Relaxed structures: amorphous SiO2/HfO2 with an oxide layer of 75% Rb and 25% Ba

Each slab has the added oxide between SiO2 below and HfO2 above. Learned potentials melted, quenched and relaxed it. DFT then relaxed only its middle, for up to 12 steps.

A slab (Ba2Hf24O101Rb6Si24), relaxed in r2SCAN:
157
Lattice="10.5 0 0 0 10.5 0 0 0 30" pbc="T T F"
O 4.412 6.795 5.48
O 7.144 5.593 5.581
O 6.762 8.245 5.619
O 9.366 8.758 5.628
O 7.743 0.365 5.814
O 1.712 7.989 5.81
O 1.966 5.513 6.016
Si 6.051 6.814 5.995
O 9.973 4.476 6.062
Si 2.872 6.86 6.2
Si 7.913 9.271 6.208
O 7.751 3.126 6.359
Si 8.308 4.665 6.385
Si 0.274 8.526 6.448
O 5.55 1.588 6.489
Si 7.18 1.645 6.689
Si 0.908 4.649 6.922
O 0.64 10.018 6.939
O 3.124 0.401 7.04
O 1.903 3.441 7.445
Si 4.538 0.977 7.607
O 5.881 6.712 7.607
O 10.245 7.582 7.647
O 8.402 5.485 7.782
O 3.268 7.054 7.778
Si 1.796 0.036 7.91
O 7.734 9.245 7.857
O 4.245 4.676 7.982
O 7.498 1.3 8.267
O 0.429 5.288 8.354
Si 4.544 6.226 8.365
Si 9.655 6.299 8.432
Si 3.195 3.532 8.457
O 5.365 10.351 8.458
O 4.045 2.17 8.565
O 1.057 1.199 8.805
Si 6.973 10.341 8.816
O 2.264 9.379 8.956
O 4.798 6.476 9.912
O 2.756 3.904 9.98
O 9.284 6.628 9.964
Si 0.601 0.865 10.365
O 7.141 10.303 10.397
O 9.655 0.154 10.466
Si 2.084 8.969 10.508
Rb 8.569 3.79 10.737
O 0.932 7.892 10.725
O 0.681 5.281 10.875
O 0.525 2.272 11.149
O 3.474 8.432 11.136
O 1.683 10.418 11.132
Si 2.123 4.726 11.225
Si 10.405 6.711 11.223
Si 4.267 6.987 11.37
Si 8.401 10.349 11.516
O 3.11 5.884 11.748
O 8.202 1.281 12.392
O 5.312 7.103 12.511
O 8.279 9.146 12.463
O 1.976 3.813 12.575
Si 0.887 2.624 12.714
O 9.964 6.681 12.7
Rb 5.485 9.821 12.754
O 9.936 2.941 13.398
O 1.634 1.421 13.457
Si 8.889 1.71 13.837
Rb 4.655 4.291 13.862
Rb 7.736 6.885 14.168
Rb 2.277 7.254 14.327
O 9.857 0.538 14.423
Si 0.985 0.736 14.816
O 7.745 2.232 14.838
O 1.714 9.902 15.233
O 5.192 6.211 15.687
O 1.025 1.882 15.941
Si 7.145 2.387 16.444
O 5.812 3.32 16.388
Rb 5.633 8.843 16.39
O 3.03 4.575 16.804
Ba 10.256 8.83 16.784
O 0.393 4.605 16.884
O 6.876 0.91 17.021
O 1.851 7.003 17.002
O 8.051 7.587 17.032
Hf 4.954 5.091 17.143
O 8.299 3.322 17.203
Si 1.722 5.398 17.323
Hf 10.383 2.666 17.395
O 9.449 0.868 17.695
Ba 3.067 0.687 17.808
O 6.565 5.555 18.628
O 4.212 6.283 18.619
O 1.32 2.182 18.669
O 4.032 9.003 18.674
O 1.359 9.207 18.816
Hf 7.749 7.471 18.914
O 6.635 9.273 18.876
Hf 7.936 0.395 18.982
O 1.639 5.607 18.979
Hf 2.686 7.605 19.113
O 7.034 2.261 19.237
Hf 7.896 4.126 19.222
O 9.139 8.883 19.325
O 9.797 3.553 19.516
O 8.998 5.968 19.669
O 4.355 0.714 20.068
O 4.497 3.9 20.071
O 9.529 0.709 20.349
Hf 0.305 5.526 20.433
Hf 5.163 5.817 20.409
Hf 5.215 9.313 20.354
Hf 0.227 9.441 20.43
Hf 0.504 2.131 20.481
Hf 5.484 2.246 20.542
O 1.126 7.446 20.794
O 6.563 7.405 20.765
O 3.935 7.505 20.786
O 1.535 0.445 20.972
O 6.729 0.357 20.953
O 1.366 3.926 21.04
O 6.9 4.124 20.978
O 0.252 2.214 22.576
O 5.498 2.215 22.6
O 0.25 5.713 22.575
O 5.497 5.714 22.598
O 0.25 9.213 22.576
O 5.497 9.214 22.599
O 2.78 2.207 22.785
O 8.025 2.216 22.783
O 2.779 5.709 22.782
O 8.024 5.714 22.784
O 2.78 9.21 22.785
O 8.022 9.215 22.786
Hf 1.665 0.459 23.063
Hf 6.91 0.465 23.081
Hf 1.665 3.958 23.061
Hf 6.91 3.964 23.081
Hf 1.664 7.46 23.061
Hf 6.91 7.463 23.081
Hf 4.245 2.208 24.183
Hf 9.502 2.213 24.163
Hf 4.244 5.708 24.18
Hf 9.502 5.712 24.163
Hf 4.245 9.208 24.182
Hf 9.501 9.213 24.163
O 0.293 0.463 24.531
O 0.296 3.96 24.531
O 0.294 7.464 24.53
O 3.097 0.458 24.603
O 5.54 0.462 24.555
O 8.354 0.466 24.598
O 3.097 3.958 24.598
O 5.54 3.962 24.557
O 8.355 3.965 24.599
O 3.097 7.458 24.599
O 5.54 7.46 24.556
O 8.355 7.463 24.597

A slab (Ba2Hf24O101Rb6Si24), relaxed in r2SCAN:
157
Lattice="10.5 0 0 0 10.5 0 0 0 29" pbc="T T F"
O 4.008 6.889 5.031
O 0.987 2.714 5.169
O 1.86 5.415 5.157
O 1.375 8.033 5.215
O 0.278 0.039 5.361
O 5.607 4.732 5.401
O 6.736 7.254 5.416
Si 2.464 6.873 5.628
O 9.162 8.438 5.569
Si 5.41 6.345 5.725
O 5.872 1.86 5.752
Si 0.933 4.253 5.79
O 9.908 4.815 5.896
Si 0.179 8.973 5.868
Si 1.073 1.298 6.02
O 6.916 9.828 6.014
O 2.594 0.757 6.242
Si 6.163 3.413 6.218
O 7.766 3.491 6.237
Si 7.649 8.38 6.206
Si 6.219 0.589 6.749
Si 8.824 4.387 7.036
O 2.664 7.051 7.248
O 1.383 4.031 7.32
O 5.21 6.527 7.323
O 4.829 0.07 7.445
O 0.377 8.959 7.466
O 0.527 1.597 7.55
Si 3.307 0.58 7.697
O 5.564 3.476 7.719
O 8.032 5.595 7.716
O 7.77 8.082 7.817
O 7.292 1.156 7.861
Si 3.836 6.4 8.175
O 3.392 2.081 8.319
Si 0.557 3.048 8.299
O 9.531 3.603 8.277
O 3.46 4.846 8.297
Si 4.21 3.451 8.583
O 2.446 10.055 8.659
Si 8.042 6.816 8.769
Si 1.12 9.109 8.853
Si 7.46 1.606 9.497
O 9.453 6.889 9.56
O 4.21 6.995 9.621
O 1.451 7.678 9.572
O 1.2 3.148 9.771
O 6.872 6.667 9.817
O 0.003 9.768 9.804
O 9.047 1.56 9.98
O 6.964 3.081 10.089
O 4.424 3.217 10.133
O 6.676 0.543 10.48
Si 0.286 6.957 10.482
Si 5.49 6.753 10.659
O 0.65 5.478 10.976
Si 5.691 3.574 11.055
Si 1.107 3.924 11.222
Rb 4.076 10.117 11.176
O 5.444 5.218 11.284
Si 9.984 9.512 11.318
Si 9.557 1.695 11.534
O 8.409 9.506 11.619
O 5.484 7.861 11.749
O 0.05 8.031 11.718
O 10.315 3.081 11.89
Si 7.269 0.157 12.009
O 0.047 0.426 11.993
O 2.366 3.827 12.174
O 8.228 1.476 12.444
O 5.451 3.037 12.508
O 6.233 10.239 13.094
Hf 4.048 4.668 13.329
Rb 8.301 4.356 13.586
O 3.415 6.425 13.574
Rb 1.439 2.036 14.2
O 5.764 5.25 14.294
Ba 5.443 7.777 14.252
O 3.641 3.675 15.03
O 10.293 3.732 15.43
O 9.781 6.364 15.432
Rb 5.411 0.666 15.567
O 6.906 2.78 15.585
Rb 8.999 1.229 15.854
Hf 5.866 4.262 16.02
Rb 1.834 7.913 16.058
Si 10.42 5.084 16.221
O 6.857 8.452 16.7
O 7.201 5.493 16.791
Hf 2.905 3.669 16.925
O 1.487 5.26 16.863
Hf 8.416 7.147 16.85
O 1.629 2.153 17.137
O 9.785 8.62 17.148
O 4.491 2.458 17.393
O 4.409 5.138 17.381
O 9.784 5.421 17.752
O 4.411 8.929 17.924
O 9.636 2.008 18.296
O 1.457 9.061 18.62
Hf 6.374 8.693 18.673
O 8.03 7.393 18.817
O 6.834 2.061 18.869
Hf 1.088 1.971 19.013
O 2.572 3.934 19.006
Hf 0.98 5.455 19.04
O 8.041 9.932 19.004
Hf 9.972 8.833 19.077
Hf 4.817 1.898 19.247
O 2.878 0.835 19.29
Ba 7.831 4.751 19.293
Hf 4.177 5.528 19.319
O 2.6 6.667 19.267
Hf 3.198 9.308 19.389
Hf 8.444 1.252 19.571
O 5.441 7.089 19.783
O 5.358 10.448 19.841
O 10.492 0.273 19.902
O 0.222 3.714 19.89
O 5.234 3.788 19.921
O 0.042 7.043 19.883
O 3.99 1.891 21.513
O 9.24 1.895 21.502
O 3.989 5.391 21.514
O 9.243 5.397 21.499
O 3.986 8.899 21.514
O 9.24 8.905 21.499
O 1.271 1.896 21.705
O 6.518 1.893 21.707
O 1.272 5.393 21.701
O 6.518 5.396 21.7
O 1.269 8.897 21.706
O 6.515 8.896 21.701
Hf 0.155 0.148 21.987
Hf 5.401 0.145 21.997
Hf 0.157 3.644 21.984
Hf 5.404 3.644 21.994
Hf 0.159 7.145 21.983
Hf 5.403 7.145 21.994
Hf 2.741 1.892 23.099
Hf 7.995 1.894 23.09
Hf 2.74 5.39 23.097
Hf 7.994 5.396 23.084
Hf 2.739 8.894 23.1
Hf 7.993 8.896 23.086
O 1.594 0.146 23.52
O 4.037 0.143 23.475
O 6.847 0.143 23.519
O 9.289 0.148 23.462
O 1.593 3.645 23.521
O 4.038 3.64 23.47
O 6.848 3.648 23.515
O 9.288 3.646 23.455
O 1.596 7.142 23.515
O 4.038 7.143 23.47
O 6.849 7.147 23.514
O 9.291 7.148 23.452

A slab (Ba2Hf24O101Rb6Si24), relaxed in r2SCAN:
157
Lattice="10.5 0 0 0 10.5 0 0 0 29" pbc="T T F"
O 7.545 0.778 5.011
O 10.329 0.141 5.127
O 1.851 8.677 5.239
O 4.796 1.503 5.355
O 2.276 0.732 5.505
O 6.737 3.185 5.523
O 2.401 5.958 5.457
Si 8.825 0.057 5.739
O 4.416 7.71 5.74
O 8.548 8.969 5.734
Si 6.364 1.635 5.768
Si 1.202 10.078 5.832
O 6.147 5.694 5.935
Si 2.773 7.508 5.892
O 2.776 3.269 6.015
Si 3.366 1.736 6.122
Si 2.027 4.667 6.425
O 0.393 4.509 6.471
Si 6.69 4.343 6.635
O 9.346 6.672 6.676
Si 5.548 6.995 6.696
Si 8.456 7.984 7
O 8.212 4.478 7.178
O 6.854 7.806 7.208
O 8.913 0.657 7.272
Si 9.656 5.201 7.286
O 6.475 1.238 7.35
O 0.888 9.844 7.423
O 2.497 7.604 7.492
O 3.584 1.217 7.637
O 5.593 3.934 7.778
O 2.55 5.073 7.913
O 4.798 6.534 8.057
Si 7.773 1.135 8.334
O 9.142 8.653 8.305
Si 3.217 6.475 8.403
Si 0.05 9.358 8.725
O 10.115 5.268 8.834
O 8.357 2.526 8.91
Si 4.011 0.914 9.192
Si 5.454 3.474 9.372
O 5.335 1.88 9.512
O 7.516 0.104 9.558
O 4.244 9.936 9.614
O 0.903 8.386 9.673
O 10.063 0.048 9.804
O 4.075 4.074 9.993
O 2.942 6.748 9.953
O 2.87 1.69 10.154
O 1.356 3.815 10.222
Rb 6.146 8.096 10.216
O 6.749 3.88 10.324
Si 0.145 4.874 10.297
Si 8.213 3.141 10.419
Si 2.809 3.235 10.647
Si 8.689 0.281 10.687
Si 1.672 7.435 10.769
O 9.31 4.201 10.956
O 0.61 6.195 11.084
O 8.539 1.795 11.294
O 8.581 9.761 11.909
O 2.165 8.123 12.085
Rb 0.911 0.019 12.276
O 2.891 3.358 12.251
Rb 4.292 10.07 12.419
O 6.516 8.617 13.111
Si 7.644 9.709 13.332
O 4.976 2.162 13.352
O 7.109 0.745 13.491
Si 3.502 2.799 13.672
Rb 3.537 6.654 13.941
O 2.572 1.435 13.96
Si 6.267 1.847 14.358
O 8.659 9.387 14.553
O 6.936 3.192 14.849
O 3.515 3.93 14.77
Rb 7.343 6.824 15.042
O 0.863 10.201 15.083
Si 2.235 0.551 15.319
O 3.409 9.983 15.632
O 5.646 1.032 15.666
Rb 9.545 3.446 15.73
Hf 9.753 9.805 16.208
O 1.955 1.7 16.42
O 8.923 0.976 16.734
Ba 4.998 3.408 16.935
O 9.378 7.915 16.899
O 5.366 8.169 16.876
Hf 5.016 10.139 16.931
Ba 1.608 7.018 18.001
O 7.299 3.096 18.132
O 0.405 10.253 18.065
O 6.68 0.224 18.221
O 3.582 0.382 18.2
O 10.132 5.304 18.184
O 6.968 5.668 18.161
O 3.877 5.787 18.239
Hf 1.689 1.602 18.37
Hf 8.761 6.82 18.512
Hf 8.473 1.646 18.578
Hf 5.487 7.007 18.586
O 10.428 2.545 18.667
O 2.635 3.234 18.846
O 7.281 8.002 19.235
O 10.037 7.863 19.569
O 4.902 8.675 19.567
O 5.19 3.425 19.788
Hf 6.984 4.259 19.857
Hf 10.293 4.295 19.907
Hf 3.592 4.62 19.932
O 2.017 8.65 19.864
Hf 0.216 9.593 19.959
Hf 6.754 9.774 19.96
Hf 3.491 9.992 20.025
O 8.691 0.198 20.176
O 1.726 0.705 20.347
O 8.605 3.066 20.28
O 1.632 5.39 20.338
O 8.706 5.64 20.357
O 5.307 5.922 20.426
O 5.227 0.512 20.545
O 3.47 4.579 22.083
O 6.972 4.581 22.081
O 10.469 4.579 22.086
O 3.471 9.829 22.078
O 6.981 9.831 22.078
O 10.462 9.83 22.078
O 3.47 1.854 22.274
O 6.972 1.857 22.27
O 10.469 1.857 22.273
O 3.468 7.104 22.275
O 6.969 7.107 22.27
O 10.467 7.105 22.274
Hf 1.717 0.743 22.561
Hf 5.222 0.742 22.56
Hf 8.72 0.738 22.563
Hf 1.716 5.99 22.568
Hf 5.22 5.99 22.565
Hf 8.717 5.988 22.566
Hf 3.47 3.326 23.665
Hf 6.972 3.324 23.663
Hf 10.469 3.323 23.668
Hf 3.469 8.576 23.662
Hf 6.971 8.576 23.661
Hf 10.466 8.577 23.662
O 1.719 4.619 24.041
O 5.221 4.618 24.036
O 8.715 4.616 24.039
O 1.715 9.87 24.029
O 5.222 9.869 24.03
O 8.72 9.868 24.041
O 1.719 2.177 24.089
O 5.221 2.177 24.088
O 8.719 2.173 24.091
O 1.718 7.43 24.09
O 5.22 7.429 24.088
O 8.716 7.425 24.09

A slab (Ba2Hf24O101Rb6Si24), relaxed in r2SCAN:
157
Lattice="10.5 0 0 0 10.5 0 0 0 29" pbc="T T F"
O 6.318 6.711 5.033
O 3.939 5.173 5.056
O 8.316 8.392 5.212
O 1.421 1.264 5.287
O 9.181 1.003 5.353
O 1.202 4.577 5.351
O 3.978 0.631 5.488
O 8.992 4.563 5.55
O 5.67 9.144 5.52
O 0.269 9.429 5.488
O 10.44 6.802 5.559
O 6.534 1.057 5.712
Si 5.37 5.598 5.725
Si 6.825 8.054 5.794
Si 0.126 0.5 5.87
O 6.305 4.277 5.881
Si 2.709 4.539 5.944
Si 9.786 8.22 5.918
Si 10.389 5.257 6.032
Si 5.329 0.082 6.162
Si 2.78 1.459 6.156
O 3.137 3.019 6.241
Si 7.97 1.132 6.434
Si 7.769 4.099 6.539
O 8.038 2.604 7.07
O 4.993 6.322 7.125
O 2.613 5.385 7.328
O 7.034 8.044 7.423
O 0.086 0.824 7.483
O 9.595 8.329 7.533
O 8.042 10.459 7.546
O 2.591 0.856 7.657
O 10.423 5.112 7.666
O 5.168 0.045 7.785
O 7.86 4.992 7.889
Si 8.206 8.943 8.112
Si 3.793 6.082 8.168
Si 1.27 0.757 8.584
Si 9.235 4.966 8.758
O 3.212 7.406 8.878
Si 4.998 0.148 9.431
O 9.389 3.505 9.443
O 4.37 5.142 9.359
O 1.219 9.877 9.403
O 0.958 1.941 9.643
Rb 6.399 3.131 9.553
O 8.154 9.072 9.678
O 9.081 6.048 9.934
O 4.754 9.143 9.995
O 6.492 0.519 10.11
O 4.03 1.204 10.068
Si 3.679 8.012 10.314
O 9.012 1.127 10.372
Si 10.075 2.389 10.382
O 6.555 6.033 10.516
Si 7.924 10.438 10.525
Si 5.046 5.517 10.838
Si 1.097 9.344 10.916
O 10.274 8.451 11.104
Si 8.03 5.846 11.233
O 2.413 8.473 11.185
O 4.321 6.911 11.3
O 4.828 4.308 11.828
O 10.367 2.88 11.871
O 8.069 4.471 11.946
O 8.06 9.834 12.02
O 1.029 10.491 12.045
O 8.309 7.169 12.242
Si 9.1 8.567 12.232
Ba 3.936 1.962 12.581
Rb 2.301 5.725 13.153
Rb 7.608 2.342 13.384
Si 0.353 2.689 13.444
O 1.917 2.901 13.534
O 9.894 9.011 13.585
Si 0.477 10.282 13.607
O 10.248 1.205 13.858
O 10.102 3.685 14.472
O 1.657 9.948 14.554
Rb 6.224 7.349 14.891
O 5.518 2.556 15.203
O 3.29 6.445 15.424
Rb 0.42 7.122 15.539
O 7.087 10.233 15.46
O 7.714 4.906 15.847
O 3.761 0.354 15.916
Hf 5.562 0.842 16.282
Rb 2.661 3.616 16.258
Hf 9.362 3.582 16.337
Hf 6.281 3.864 16.628
Hf 1.88 10.243 16.619
O 10.317 10.176 16.59
O 7.768 2.399 16.75
Hf 8.426 9.732 16.836
O 8.513 7.782 16.859
Hf 3.49 6.994 17.224
O 2.125 8.474 17.182
O 0.105 2.395 17.272
O 4.981 5.283 17.392
O 4.986 8.425 17.393
O 10.056 5.092 17.484
O 5.128 2.144 17.791
O 2.212 5.818 18.226
Hf 8.52 6.325 18.244
O 7.03 10.144 18.234
O 2.228 0.874 18.34
O 7.283 4.595 18.505
Hf 0.517 1.806 19.165
O 6.969 7.154 19.201
Hf 5.686 8.836 19.171
Hf 3.741 1.933 19.277
Hf 0.801 5.058 19.303
Ba 7.511 1.965 19.383
O 2.089 3.249 19.378
Hf 5.618 5.461 19.353
O 9.899 6.63 19.61
O 9.752 0.429 19.729
O 4.5 7.12 19.733
O 4.627 0.111 19.765
O 9.941 3.501 19.782
O 4.753 3.654 19.844
O 0.717 1.834 21.435
O 5.968 1.835 21.437
O 0.718 5.343 21.433
O 5.968 5.34 21.436
O 0.719 8.841 21.434
O 5.968 8.841 21.436
O 3.44 1.844 21.63
O 8.69 1.845 21.63
O 3.441 5.343 21.631
O 8.689 5.344 21.629
O 3.44 8.843 21.629
O 8.692 8.842 21.63
Hf 4.556 0.093 21.919
Hf 9.806 0.094 21.918
Hf 4.555 3.594 21.923
Hf 9.803 3.595 21.919
Hf 4.555 7.095 21.92
Hf 9.806 7.094 21.917
Hf 1.97 1.841 23.019
Hf 7.22 1.841 23.021
Hf 1.969 5.343 23.019
Hf 7.22 5.343 23.021
Hf 1.97 8.842 23.019
Hf 7.222 8.842 23.02
O 0.676 0.093 23.391
O 3.117 0.093 23.443
O 5.928 0.094 23.392
O 8.368 0.092 23.443
O 0.677 3.595 23.389
O 3.117 3.593 23.447
O 5.927 3.593 23.394
O 8.368 3.594 23.446
O 0.676 7.095 23.391
O 3.117 7.092 23.444
O 5.927 7.097 23.392
O 8.369 7.091 23.445

A slab (Ba2Hf24O101Rb6Si24), relaxed in r2SCAN:
157
Lattice="10.5 0 0 0 10.5 0 0 0 30" pbc="T T F"
O 1.486 5.811 5.383
O 2.027 2.975 5.639
O 1.448 0.438 5.677
O 0.643 8.482 5.74
O 9.312 0.175 6.058
O 3.98 1.221 6.055
O 10.128 4.132 6.136
Si 1.259 4.335 6.097
O 6.756 0.891 6.22
Si 1.515 7.2 6.293
O 5.111 9.277 6.301
Si 0.287 9.986 6.299
Si 2.407 1.551 6.373
O 3.102 7.544 6.506
Si 5.26 0.381 6.626
Si 8.188 0.898 7.032
Si 4.492 8.036 7.184
O 7.865 5.227 7.313
O 8.543 2.497 7.359
Si 9.067 4.085 7.392
O 5.612 6.841 7.38
O 1.867 4.511 7.6
O 0.76 6.857 7.699
O 0.387 9.993 7.923
O 2.063 1.444 8.004
O 5.217 0.581 8.226
Si 6.961 6.324 8.179
O 8.077 10.421 8.378
Si 0.943 5.465 8.52
O 10.018 4.666 8.643
O 7.754 7.709 8.611
O 4.125 8.691 8.641
Si 0.948 0.635 8.924
Si 7.717 9.15 9.348
Si 4.861 9.972 9.334
O 6.506 5.511 9.506
O 10.189 1.307 9.695
O 6.223 9.365 9.8
O 1.761 5.722 9.865
O 1.913 0.214 10.14
Rb 3.96 3.657 10.149
O 4.331 0.174 10.668
O 8.344 8.939 10.824
Si 6.922 5.332 11.087
O 1.053 7.991 11.088
Si 1.888 6.622 11.243
O 7.536 3.875 11.315
Si 2.923 0.336 11.418
Si 10.086 1.194 11.353
O 7.981 6.46 11.547
O 3.466 6.899 11.468
O 8.684 1.708 11.947
O 0.722 2.196 11.883
O 5.541 5.438 11.93
O 10.384 10.226 11.925
O 5.951 7.993 12.035
Si 7.601 8.003 11.983
O 3.09 1.748 12.252
O 1.181 5.69 12.322
Si 0.927 9.048 12.354
O 2.448 9.696 12.427
Si 4.794 6.863 12.466
Si 8.29 3.177 12.616
O 9.637 4.067 12.892
Si 1.75 2.195 13.143
O 8.248 8.368 13.388
Si 0.486 4.779 13.454
O 1.684 3.689 13.748
O 0.512 8.311 13.67
O 7.389 2.977 13.894
O 4.481 6.768 13.986
O 1.489 1.125 14.271
O 0.08 5.639 14.742
Hf 9.503 7.39 14.741
Ba 7.865 0.251 14.762
Ba 6.067 5.047 15.085
O 7.868 6.716 15.656
O 9.842 1.139 15.844
Si 0.94 1.036 15.856
O 9.678 8.512 16.278
O 1.455 10.125 16.445
O 1.609 2.276 16.677
O 6.831 9.544 16.654
Rb 9.33 3.726 16.806
Rb 1.899 5.47 17.341
Rb 4.005 8.862 17.289
O 6.353 4.471 17.401
Hf 7.763 7.98 17.371
Rb 5.379 1.988 17.587
Hf 0.285 9.328 17.919
O 8.689 6.34 18.528
O 1.361 7.863 18.523
O 3.32 0.711 18.689
Hf 1.899 2.217 18.692
O 6.351 7.322 18.733
O 8.948 8.928 18.704
O 3.336 3.619 18.812
O 0.522 0.541 18.984
O 0.518 3.617 19.076
Hf 7.096 5.184 19.058
O 8.199 3.55 19.4
O 3.724 7.364 19.688
Rb 7.589 0.594 19.781
O 5.286 9.582 20.189
O 5.531 5.361 20.39
Hf 9.104 7.448 20.407
Hf 3.927 0.431 20.537
Hf 9.737 4.042 20.534
O 0.189 6.091 20.53
Hf 1.872 7.369 20.459
Hf 5.472 7.65 20.506
O 4.957 2.171 20.603
Hf 4.099 4.051 20.585
O 0.051 8.879 20.781
Hf 0.422 0.399 21.008
O 2.162 1.716 20.966
O 9.808 2.023 21.008
O 8.119 5.633 21.044
O 2.683 5.462 21.14
O 7.587 8.608 21.115
O 2.515 9.308 21.13
O 3.956 0.295 22.722
O 9.203 0.305 22.71
O 3.96 3.798 22.719
O 9.205 3.802 22.713
O 3.96 7.29 22.725
O 9.207 7.299 22.714
O 1.429 0.29 22.906
O 6.675 0.305 22.914
O 1.429 3.79 22.908
O 6.678 3.807 22.919
O 1.433 7.289 22.913
O 6.678 7.302 22.917
Hf 2.546 2.042 23.199
Hf 7.791 2.055 23.198
Hf 2.548 5.538 23.203
Hf 7.793 5.554 23.203
Hf 2.546 9.041 23.204
Hf 7.79 9.054 23.197
Hf 5.207 0.3 24.307
Hf 10.456 0.293 24.294
Hf 5.207 3.8 24.309
Hf 10.457 3.791 24.297
Hf 5.209 7.298 24.312
Hf 10.458 7.291 24.298
O 1.105 2.039 24.721
O 3.913 2.05 24.676
O 6.356 2.052 24.729
O 9.163 2.05 24.67
O 1.102 5.538 24.721
O 3.91 5.542 24.684
O 9.161 5.549 24.676
O 6.355 5.554 24.735
O 1.101 9.04 24.721
O 3.91 9.047 24.683
O 6.353 9.052 24.726
O 9.16 9.054 24.668

A slab (Ba2Hf24O101Rb6Si24), relaxed in r2SCAN:
157
Lattice="10.5 0 0 0 10.5 0 0 0 30" pbc="T T F"
O 3.78 10.468 5.398
O 1.109 0.936 5.476
O 9.047 0.356 5.687
O 6.567 9.819 5.657
O 8.426 7.992 5.815
Si 2.573 0.771 6.157
Si 8.095 9.594 6.189
Si 10.237 1.318 6.311
O 10.096 2.97 6.322
O 6.473 6.124 6.314
Si 5.128 10.182 6.322
O 3.135 2.263 6.496
O 8.878 5.301 6.561
Si 7.968 6.648 6.671
O 5.051 3.951 6.841
O 5.435 1.147 7.004
O 4.681 8.892 7.207
Si 4.541 2.48 7.292
Si 9.962 4.317 7.284
Si 5.628 5.337 7.464
O 0.673 5.413 7.563
O 2.347 10.496 7.593
O 8.275 9.634 7.801
O 10.433 0.871 7.866
O 2.32 7.533 7.982
O 4.578 6.407 8.072
O 7.896 7.128 8.24
Si 3.906 7.888 8.221
O 10.276 7.886 8.445
Si 0.96 6.769 8.457
Si 1.273 0.52 8.697
O 9.624 3.639 8.731
O 6.603 4.826 8.663
Si 8.754 8.41 8.753
O 4.354 2.448 8.898
O 1.786 1.927 9.312
O 3.863 8.621 9.707
O 1.454 9.819 9.748
O 1.345 6.27 9.939
Si 3.227 2.101 10.026
Rb 6.58 0.223 10.129
Si 9.295 3.748 10.302
Si 6.692 5.245 10.261
O 8.757 8.695 10.343
Si 2.898 9.645 10.54
O 3.667 0.613 10.588
O 8.242 4.921 10.575
O 6.406 6.799 10.633
O 8.789 2.343 10.878
O 0.156 4.163 11.041
O 3.099 3.19 11.176
O 5.762 4.334 11.223
Si 0.729 5.649 11.289
O 0.154 0.693 11.579
O 10.054 6.65 11.701
Si 9.225 8.031 11.818
O 2.299 9.421 12.034
Si 9.265 1.429 12.164
Si 6.306 7.458 12.18
O 5.499 8.805 12.217
O 1.9 5.343 12.353
O 8.079 0.451 12.495
Si 0.879 10.096 12.536
Si 2.698 3.933 12.578
O 7.887 7.763 12.636
O 10.27 8.923 12.683
Si 5.652 4.532 12.891
O 5.929 6.151 13.123
O 4.052 4.362 13.302
O 9.851 2.257 13.45
O 1.923 2.885 13.52
Ba 5.762 0.751 13.554
O 6.407 3.426 13.697
O 1.143 0.364 13.946
Si 0.747 1.989 14.279
Rb 8.808 9.567 15.081
O 6.296 10.323 15.633
O 0.746 2.22 15.822
Rb 3.649 3.345 16.192
Rb 6.592 6.483 16.716
Rb 0.753 5.391 17.034
Rb 1.736 10.121 16.963
O 8.999 7.96 17.076
O 4.244 1.141 17.45
O 4.304 8.543 17.425
Hf 5.527 10.091 17.4
Ba 8.974 1.538 18.433
O 7.193 9.839 18.556
Hf 8.949 8.264 18.947
O 10.28 9.874 19.027
O 2.641 3.314 19.104
O 7.731 3.576 19.053
O 10.443 3.589 19.07
O 2.614 6.497 19.097
O 7.78 6.501 19.135
O 5.118 3.321 19.216
O 5.145 6.485 19.241
O 10.325 6.627 19.227
Hf 3.932 1.635 19.427
Hf 3.932 8.133 19.408
O 4.75 10.144 19.471
Hf 8.998 4.966 19.726
Hf 3.788 4.903 19.769
O 2.144 1.083 20.107
O 2.232 8.636 20.377
O 7.46 1.335 20.559
Hf 1.112 3.159 20.614
Hf 6.544 3.171 20.706
Hf 1.172 6.736 20.71
O 7.595 8.477 20.736
Hf 0.809 10.149 20.739
Hf 6.443 10.138 20.699
Hf 6.528 6.671 20.784
O 2.313 4.913 21.086
O 4.992 1.548 21.186
O 10.386 1.484 21.173
O 7.64 4.931 21.214
O 10.358 4.916 21.245
O 5.051 8.267 21.165
O 10.355 8.342 21.244
O 5.114 4.915 21.268
O 1.006 3.165 22.861
O 6.259 3.165 22.866
O 1.009 6.661 22.859
O 6.258 6.666 22.867
O 1.008 10.162 22.861
O 6.261 10.162 22.865
O 3.733 3.167 23.063
O 8.979 3.166 23.054
O 3.731 6.668 23.061
O 8.981 6.668 23.054
O 3.731 10.169 23.063
O 8.983 10.166 23.055
Hf 10.096 1.417 23.343
Hf 10.095 4.917 23.34
Hf 10.097 8.417 23.341
Hf 4.847 1.417 23.354
Hf 4.847 4.919 23.351
Hf 4.845 8.419 23.353
Hf 2.26 3.166 24.447
Hf 7.513 3.164 24.448
Hf 2.259 6.664 24.447
Hf 7.514 6.667 24.448
Hf 2.258 10.165 24.448
Hf 7.515 10.163 24.448
O 0.967 1.416 24.816
O 6.221 1.415 24.823
O 0.966 4.917 24.815
O 6.219 4.919 24.824
O 0.965 8.416 24.816
O 6.219 8.421 24.823
O 3.406 1.417 24.878
O 8.662 1.415 24.87
O 3.407 4.917 24.875
O 8.66 4.917 24.867
O 3.405 8.417 24.876
O 8.662 8.415 24.872
